Relaxed crystal structures

In4As2Se3 (P-6m2), relaxed in r2SCAN+rVV10:
{"group": "P-6m2", "cell": {"a": 4.118, "c": 17.376}, "sites": [["In", "2g", 0, 0, 0.3188], ["In", "2h", "1/3", "2/3", 0.1066], ["As", "2g", 0, 0, 0.1713], ["Se", "1e", "2/3", "1/3", 0], ["Se", "2i", "2/3", "1/3", 0.3878]]}

In4As2Se3 (Imm2), relaxed in r2SCAN+rVV10:
{"group": "Imm2", "cell": {"a": 4.199, "b": 20.914, "c": 5.961}, "sites": [["In", "4d", 0, 0.4068, 0], ["In", "4d", 0, 0.1977, -0.0068], ["As", "4d", 0, 0.3024, 0.7533], ["Se", "4d", 0, 0.0891, 0.7744], ["Se", "2b", 0, 0.5, 0.7302]]}

In4As2Se3 (Cc), relaxed in r2SCAN+rVV10:
{"group": "Cc", "cell": {"a": 7.286, "b": 20.878, "c": 7.256, "beta": 109.03}, "sites": [["In", "4a", 0.5255, 0.049, 0.0002], ["In", "4a", -0.0168, 0.1428, -0.0024], ["In", "4a", 0.5, 0.1476, 0.5], ["In", "4a", -0.0101, 0.2473, 0.5034], ["As", "4a", 0.3663, 0.1475, 0.1184], ["As", "4a", 0.3696, 0.2505, 0.6222], ["Se", "4a", 0.3514, 0.0471, 0.6166], ["Se", "4a", 0.8902, 0.042, 0.1403], ["Se", "4a", 0.8805, 0.1374, 0.6117]]}

In4As2Se3 (P3m1), relaxed in r2SCAN+rVV10:
{"group": "P3m1", "cell": {"a": 4.18, "c": 16.38}, "sites": [["Se", "1a", 0, 0, 0], ["In", "1b", "1/3", "2/3", 0.0797], ["Se", "1c", "2/3", "1/3", 0.1746], ["In", "1c", "2/3", "1/3", 0.331], ["As", "1a", 0, 0, 0.3897], ["In", "1a", 0, 0, 0.5484], ["As", "1b", "1/3", "2/3", 0.6076], ["In", "1b", "1/3", "2/3", 0.7663], ["Se", "1c", "2/3", "1/3", 0.8334]]}

In4As2Se3 (P1), relaxed in r2SCAN+rVV10:
{"group": "P1", "cell": {"a": 7.274, "b": 7.248, "c": 7.228, "alpha": 99.71, "beta": 99.63, "gamma": 132.28}, "sites": [["In", "1a", 0.2, 0.4, 0.6], ["In", "1a", 0.7618, 0.5909, 0.4102], ["In", "1a", 0.5778, 0.189, 0.8178], ["In", "1a", 0.3691, 0.764, 0.222], ["As", "1a", 0.7383, 0.2468, 0.5165], ["As", "1a", 0.2721, 0.3605, 0.2616], ["Se", "1a", 0.1232, 0.0452, 0.7416], ["Se", "1a", 0.5619, 0.8545, 0.9281], ["Se", "1a", 0.9393, 0.6723, 0.1095]]}

In4As2Se3 (P21), relaxed in r2SCAN+rVV10:
{"group": "P2_1", "cell": {"a": 7.272, "b": 6.811, "c": 11.059, "beta": 109.65}, "sites": [["In", "2a", 0.3351, 0.0001, 0.0146], ["In", "2a", 0.9425, -0.0037, 0.1955], ["In", "2a", 0.5075, 0, 0.3888], ["In", "2a", 0.1413, -0.0048, 0.6018], ["As", "2a", 0.7414, 0.3172, 0.8025], ["As", "2a", 0.143, 0.3804, 0.6021], ["Se", "2a", 0.3375, 0.3903, 0.0189], ["Se", "2a", 0.9468, 0.386, 0.1973], ["Se", "2a", 0.5046, 0.3901, 0.3835]]}

In4As2Se3 (P1), relaxed in r2SCAN+rVV10:
{"group": "P1", "cell": {"a": 5.919, "b": 5.919, "c": 14.97, "alpha": 90.41, "beta": 101.93, "gamma": 90.35}, "sites": [["In", "1a", 0.5, 0.5, 0], ["In", "1a", 0.5924, 0.0281, 0.1854], ["In", "1a", 0.1223, 0.498, 0.1853], ["In", "1a", 0.1926, -0.0057, 0.3928], ["In", "1a", 0.816, -0.0034, 0.5784], ["In", "1a", 0.2872, 0.5245, 0.5791], ["In", "1a", 0.4122, 0.0136, 0.7922], ["In", "1a", 0.9084, 0.5121, 0.7913], ["As", "1a", 0.2551, 0.2174, 0.0723], ["As", "1a", 0.9481, 0.7131, 0.4656], ["As", "1a", 0.108, 0.2611, 0.6881], ["As", "1a", 0.6077, 0.7638, 0.6877], ["Se", "1a", 0.8224, 0.7783, 0.0855], ["Se", "1a", 0.2011, 0.7816, 0.9015], ["Se", "1a", 0.7352, 0.2496, 0.9025], ["Se", "1a", 0.515, 0.2751, 0.4781], ["Se", "1a", 0.8983, 0.2827, 0.2955], ["Se", "1a", 0.4322, 0.7488, 0.2955]]}

In4As2Se3 (C2), relaxed in r2SCAN+rVV10:
{"group": "I2", "cell": {"a": 9.455, "b": 5.81, "c": 9.28, "beta": 90.99}, "sites": [["In", "4c", 0.2147, 0.99, 0.3806], ["In", "4c", 0.5898, 0.9465, 0.214], ["As", "4c", 0.0877, 0.1812, 0.1594], ["Se", "4c", 0.8102, 0.751, 0.0975], ["Se", "2b", 0, 0.7305, 0.5]]}

In4As2Se3 (C2), relaxed in r2SCAN+rVV10:
{"group": "C2", "cell": {"a": 13.145, "b": 5.867, "c": 13.287, "beta": 90.16}, "sites": [["In", "4c", 0.042, 0.0245, 0.8493], ["In", "4c", 0.4473, -0.0003, 0.6639], ["In", "4c", 0.6503, -0.0165, 0.0579], ["In", "4c", 0.852, 0, 0.4496], ["As", "4c", 0.8724, 0.2101, 0.7902], ["As", "2a", 0, 0.749, 0], ["As", "2b", 0, 0.2733, 0.5], ["Se", "4c", 0.6123, 0.2411, 0.7063], ["Se", "4c", 0.7043, 0.7748, 0.8892], ["Se", "4c", 0.7948, 0.7751, 0.6099]]}
